Relaxed structures from a DFT study of a Si dangling bond (backed by two Si and one Ge, a model of the Pb1 centre) near the interface of SiO2 on Si0.75Ge0.25(001) strained to Si

They can include metastable forms and reference structures, such as a clean host or a free molecule. Learned potentials proposed many of the starting structures, and made any amorphous part.

A reaction's end (Ge20H8O70Si113), relaxed in HSE06:
211
Lattice="10.8886 0 0 0 10.8886 0 0.5327 0.1803 30.2467" pbc="T T T"
O 2.823 8.208 0.167
O 8.327 2.728 0.27
Si 1.666 7.114 0.606
Si 3.943 9.33 0.639
Si 1.293 1.295 0.719
Si 4.424 4.132 0.652
Si 7.256 1.579 0.778
Si 7.469 7.396 0.777
Si 9.162 9.122 0.759
Si 9.442 3.795 0.851
Si 2.827 5.433 1.851
Si 5.59 8.218 1.946
Si 2.828 0.047 1.977
Si 8.327 5.54 1.982
Si 0.107 8.215 1.976
Si 5.691 2.781 2.067
Si 8.302 10.865 2.101
Si 0.054 2.622 2.179
Si 4.215 1.417 3.325
Si 1.51 4.086 3.313
Si 4.212 6.794 3.259
Si 1.477 9.566 3.349
Si 7.006 4.167 3.403
Si 9.707 6.823 3.379
Si 6.859 9.566 3.406
Si 9.62 1.296 3.52
Si 2.878 8.187 4.65
Si 2.88 2.777 4.704
Ge 5.537 5.464 4.742
Si 8.302 8.204 4.704
Ge 5.512 0.038 4.783
Si 8.318 2.773 4.776
Ge 0.148 5.425 4.754
Ge 0.129 10.837 4.839
Ge 1.523 1.416 6.145
Si 4.191 4.095 6.148
Ge 1.541 6.851 6.121
Ge 6.948 6.859 6.139
Si 4.157 9.516 6.132
Ge 6.933 1.428 6.166
Si 9.667 4.076 6.171
Si 9.61 9.494 6.183
Si 11.016 2.746 7.548
Si 5.548 2.775 7.535
Si 8.307 5.445 7.508
Si 2.871 5.463 7.528
Si 5.544 8.213 7.517
Si 11.005 8.17 7.516
Si 2.848 10.889 7.519
Si 8.293 10.903 7.532
Si 4.187 1.399 8.853
Si 9.636 1.389 8.898
Si 1.513 4.092 8.878
Si 6.949 4.1 8.88
Si 4.201 6.85 8.892
Si 9.652 6.808 8.862
Si 1.476 9.531 8.867
Si 6.916 9.554 8.878
Si 2.88 2.757 10.243
Si 8.295 8.179 10.193
Si 8.296 2.764 10.269
Ge 11.004 5.429 10.257
Ge 5.569 5.456 10.266
Si 2.845 8.219 10.253
Ge 5.526 10.93 10.252
Ge 10.991 10.876 10.271
Ge 1.53 1.39 11.648
Si 9.591 9.488 11.619
Ge 6.894 1.434 11.687
Si 4.21 4.085 11.663
Si 9.649 4.083 11.675
Ge 1.507 6.824 11.664
Ge 6.972 6.853 11.666
Si 4.156 9.588 11.655
Si 11.027 2.731 13.009
Si 2.905 5.448 13.038
Si 10.93 8.144 12.999
Si 5.548 8.257 12.96
Si 8.226 10.831 12.964
Si 5.526 2.802 13.127
Si 8.328 5.452 13.059
Si 2.85 10.924 13.103
Si 9.615 1.295 14.22
Si 4.263 6.906 14.331
Si 1.41 9.48 14.312
Si 1.533 4.074 14.361
Si 6.863 9.544 14.397
Si 4.176 1.434 14.518
Si 6.971 4.149 14.454
Si 9.627 6.825 14.464
Si 8.37 2.664 15.632
Si 10.886 10.789 15.607
Si 2.805 8.18 15.655
Ge 11.061 5.421 15.765
Ge 5.777 5.764 15.792
Si 8.237 8.228 15.775
Si 3.003 2.988 15.88
Ge 5.563 10.933 15.871
O 0.997 0.901 16.413
Si 10.038 3.64 16.936
Si 4.197 4.624 16.999
Si 1.786 6.597 17.048
Si 7.284 1.196 17.095
Si 3.947 9.624 17.068
Si 9.374 9.769 17.058
O 2.331 2.644 17.379
Si 0.798 2.095 17.503
Ge 6.911 7.192 17.481
O 3.02 5.638 17.579
O 8.343 10.935 17.604
H 3.007 10.547 17.758
H 9.445 4.026 18.218
O 4.978 4.007 18.291
O 1.072 7.277 18.344
O 6.778 2.057 18.386
O 9.935 8.98 18.386
Si 5.301 8.562 18.601
O 0.355 1.37 18.877
O 1.02 4.334 19.037
H 1.948 4.575 18.975
Si 6.265 3.428 19.067
O 9.569 6.421 19.144
Si 10.6 7.686 19.103
O 7.48 4.504 19.165
Si 7.987 6.045 19.363
O 5.902 9.829 19.471
O 4.701 7.522 19.734
H 0.706 4.707 19.863
Si 10.894 1.221 20.432
O 5.757 3.107 20.55
O 11.025 8.101 20.606
O 9.291 1.107 20.722
O 0.672 10.717 20.937
O 4.644 0.767 21.041
O 7.766 6.355 20.957
Si 5.606 10.367 20.973
O 0.578 2.489 21.223
O 3.204 2.909 21.282
Si 4.524 7.632 21.344
Si 4.69 2.326 21.463
Si 10.915 9.383 21.581
O 7.012 10.804 21.611
O 3.017 7.161 21.699
Si 8.572 0.177 21.847
O 1.542 4.867 21.806
O 4.853 9.165 21.768
O 9.338 9.642 21.857
Si 1.778 3.242 21.974
O 5.526 6.67 22.156
Si 7.025 6.127 22.386
Si 2.336 6.024 22.623
O 6.995 4.566 22.836
O 5.228 2.542 22.974
O 0.785 9.103 22.968
O 8.749 0.887 23.278
O 3.512 5.232 23.39
O 1.685 2.733 23.492
O 7.701 6.97 23.595
O 1.385 6.689 23.733
Si 6.232 3.505 23.803
H 2.137 3.205 24.196
Si 0.667 8.061 24.188
O 10.024 7.727 24.48
O 7.251 2.563 24.619
Si 8.117 1.204 24.718
O 5.386 4.343 24.901
Si 3.976 5.113 24.922
Si 8.579 7.228 24.93
O 7.196 10.83 25.184
O 1.339 8.676 25.5
O 2.801 4.22 25.602
O 4.112 6.574 25.572
O 9.355 1.466 25.723
O 8.715 5.832 25.753
O 7.963 8.389 25.887
O 5.451 8.85 25.982
H 2.845 10.617 26.094
Si 6.896 9.576 26.171
O 0.775 2.725 26.422
Si 4.558 7.676 26.669
Si 2.144 9.46 26.659
Si 10.167 2.256 26.865
Si 2.053 3.59 26.889
O 9.354 3.624 27.205
Si 8.972 5.202 27.222
O 3.236 8.399 27.262
O 3.125 2.636 27.62
O 5.296 4.176 27.673
O 6.936 10.199 27.672
O 1.643 4.809 27.849
O 5.402 6.857 27.793
O 1.1 9.978 27.782
O 10.191 6.037 27.917
O 5.385 1.471 27.99
O 10.344 1.197 28.084
O 7.609 5.382 28.064
Si 4.584 2.842 28.276
Si 6.03 5.468 28.349
Si 6.164 0.254 28.737
Si 0.578 5.558 28.8
Si 11.03 10.792 28.797
O 9.935 9.772 29.428
O 1.373 6.76 29.528
H 7.728 7.335 29.59
O 5.11 10.221 29.551
O 7.225 0.957 29.721
O 4.439 3.143 29.859
O 10.904 4.492 29.863
H 2.385 2.432 30.011
O 5.785 5.383 29.953
O 0.973 0.39 30.086

A reaction's end (Ge20H8O70Si113), relaxed in HSE06:
211
Lattice="10.8886 0 0 0 10.8886 0 0.5327 0.1803 30.2467" pbc="T T T"
O 2.821 8.203 0.171
O 8.323 2.724 0.267
Si 4.42 4.125 0.643
Si 1.665 7.106 0.603
Si 3.941 9.325 0.643
Si 1.293 1.283 0.716
Si 7.254 1.574 0.774
Si 9.439 3.793 0.845
Si 7.464 7.393 0.777
Si 9.157 9.118 0.757
Si 2.827 5.428 1.848
Si 5.587 8.214 1.949
Si 2.827 0.043 1.98
Si 8.322 5.536 1.979
Si 0.103 8.209 1.97
Si 5.685 2.775 2.061
Si 8.299 10.862 2.101
Si 0.052 2.617 2.172
Si 4.213 1.415 3.325
Si 1.507 4.081 3.309
Si 4.206 6.79 3.261
Si 1.47 9.561 3.346
Si 6.998 4.163 3.399
Si 9.701 6.82 3.376
Si 6.856 9.564 3.406
Si 9.616 1.296 3.519
Si 2.876 2.774 4.703
Ge 0.144 5.421 4.748
Ge 5.532 5.46 4.742
Si 2.872 8.186 4.65
Si 8.298 8.202 4.703
Ge 5.507 0.035 4.782
Si 8.313 2.774 4.776
Ge 0.123 10.833 4.837
Ge 1.519 1.412 6.143
Si 4.184 4.094 6.15
Ge 1.531 6.849 6.119
Ge 6.942 6.858 6.138
Si 4.151 9.517 6.132
Ge 6.925 1.427 6.164
Si 9.663 4.079 6.171
Si 9.602 9.494 6.183
Si 11.011 2.742 7.544
Si 5.542 2.774 7.536
Si 2.861 5.463 7.527
Si 8.303 5.45 7.509
Si 5.538 8.213 7.516
Si 10.996 8.169 7.516
Si 2.844 10.89 7.523
Si 8.283 10.903 7.532
Si 4.18 1.403 8.861
Si 9.627 1.391 8.895
Si 1.505 4.088 8.877
Si 6.948 4.099 8.877
Si 9.64 6.819 8.871
Si 4.192 6.851 8.888
Si 1.469 9.53 8.865
Si 6.904 9.557 8.88
Si 8.283 8.195 10.207
Si 2.874 2.763 10.253
Si 8.293 2.765 10.273
Ge 10.988 5.42 10.25
Ge 5.564 5.456 10.253
Si 2.837 8.217 10.252
Ge 5.519 10.933 10.262
Ge 10.981 10.877 10.264
Ge 1.507 1.394 11.643
Ge 1.499 6.805 11.649
Si 9.582 9.512 11.634
Ge 6.894 1.438 11.695
Si 4.221 4.09 11.666
Si 9.636 4.088 11.687
Ge 6.953 6.852 11.661
Si 4.139 9.591 11.659
Si 11.023 2.742 13.02
Si 2.911 5.452 13.033
Si 10.912 8.119 12.969
Si 5.533 8.255 12.957
Si 8.238 10.871 13.004
Si 5.534 2.807 13.139
Si 8.296 5.452 13.064
Si 2.819 10.928 13.098
Si 9.602 1.368 14.292
Si 4.234 6.925 14.339
Si 1.371 9.459 14.274
Si 1.565 4.059 14.358
Si 9.606 6.823 14.448
Si 6.86 9.538 14.381
Si 4.158 1.439 14.502
Si 6.958 4.166 14.496
Si 10.858 10.761 15.579
Ge 11.073 5.423 15.702
Si 2.774 8.211 15.66
Si 8.376 2.749 15.756
Ge 5.714 5.764 15.81
Si 8.227 8.229 15.775
Ge 5.536 10.918 15.824
Si 3.029 2.983 15.912
O 1.122 0.744 16.35
Si 10.226 3.616 16.977
Si 1.741 6.621 17.024
Si 7.197 1.211 17.063
Si 4.134 4.658 17.066
Si 3.933 9.646 17.073
Si 9.324 9.801 17.063
Si 0.875 1.917 17.436
O 2.368 2.559 17.401
Ge 6.863 7.208 17.455
O 2.934 5.653 17.583
O 8.25 10.939 17.587
H 3.023 10.578 17.785
O 6.51 2.055 18.284
O 0.977 7.263 18.312
O 4.9 4.124 18.398
O 9.893 9.043 18.41
O 10.317 4.077 18.555
Si 5.293 8.587 18.602
O 0.408 1.2 18.808
H 8.832 1.891 18.833
H 10.201 5.006 18.794
H 8.925 2.618 18.901
Si 6.213 3.453 19.041
O 7.481 4.489 19.024
O 9.497 6.488 19.131
Si 10.558 7.743 19.109
Si 7.909 6.045 19.325
O 5.927 9.849 19.452
O 4.715 7.555 19.751
Si 10.998 1.191 20.393
O 5.858 3.13 20.568
O 11.025 8.127 20.601
O 9.424 1.093 20.801
O 7.713 6.287 20.927
O 4.718 0.796 21.029
O 0.728 2.534 20.992
Si 5.672 10.393 20.959
O 0.772 10.711 20.972
O 3.302 2.964 21.262
Si 4.553 7.675 21.364
Si 4.765 2.352 21.461
Si 10.98 9.391 21.611
O 7.099 10.81 21.562
O 1.614 4.928 21.687
O 3.042 7.244 21.74
Si 1.834 3.313 21.848
O 4.927 9.2 21.775
Si 8.643 0.183 21.888
O 9.413 9.654 21.933
O 5.535 6.693 22.179
Si 7.023 6.12 22.391
Si 2.357 6.047 22.585
O 7.001 4.574 22.878
O 5.279 2.53 22.985
O 0.857 9.078 22.984
O 8.74 0.912 23.313
O 1.622 2.792 23.357
O 3.522 5.245 23.367
O 7.741 6.978 23.564
O 1.375 6.648 23.712
Si 6.241 3.509 23.839
H 2.044 3.24 24.094
Si 0.695 8.028 24.194
O 10.043 7.735 24.485
O 7.255 2.581 24.679
Si 8.105 1.209 24.754
O 5.362 4.34 24.913
Si 3.954 5.115 24.906
Si 8.595 7.232 24.917
O 7.175 10.834 25.193
O 1.368 8.619 25.517
O 2.77 4.223 25.569
O 4.088 6.57 25.575
O 8.719 5.836 25.745
O 9.343 1.441 25.764
O 7.965 8.391 25.868
O 5.45 8.833 25.976
H 2.836 10.598 26.088
Si 6.89 9.568 26.168
O 0.775 2.707 26.405
Si 4.556 7.664 26.671
Si 2.149 9.439 26.666
Si 10.172 2.251 26.878
Si 2.05 3.582 26.865
O 9.368 3.627 27.203
Si 8.98 5.205 27.213
O 3.251 8.399 27.287
O 3.135 2.637 27.589
O 5.316 4.16 27.669
O 6.931 10.181 27.675
O 1.638 4.791 27.84
O 5.407 6.841 27.785
O 1.094 9.966 27.777
O 10.2 6.041 27.906
O 5.381 1.458 27.991
O 10.366 1.206 28.108
O 7.62 5.382 28.06
Si 4.585 2.835 28.265
Si 6.041 5.456 28.344
Si 6.163 0.243 28.737
Si 0.582 5.55 28.791
Si 11.035 10.782 28.801
O 9.93 9.769 29.426
O 1.382 6.749 29.52
H 7.718 7.335 29.589
O 5.11 10.215 29.557
O 7.226 0.949 29.717
O 4.425 3.143 29.847
O 10.897 4.493 29.858
O 5.79 5.372 29.948
H 2.375 2.413 29.994
O 0.984 0.358 30.096
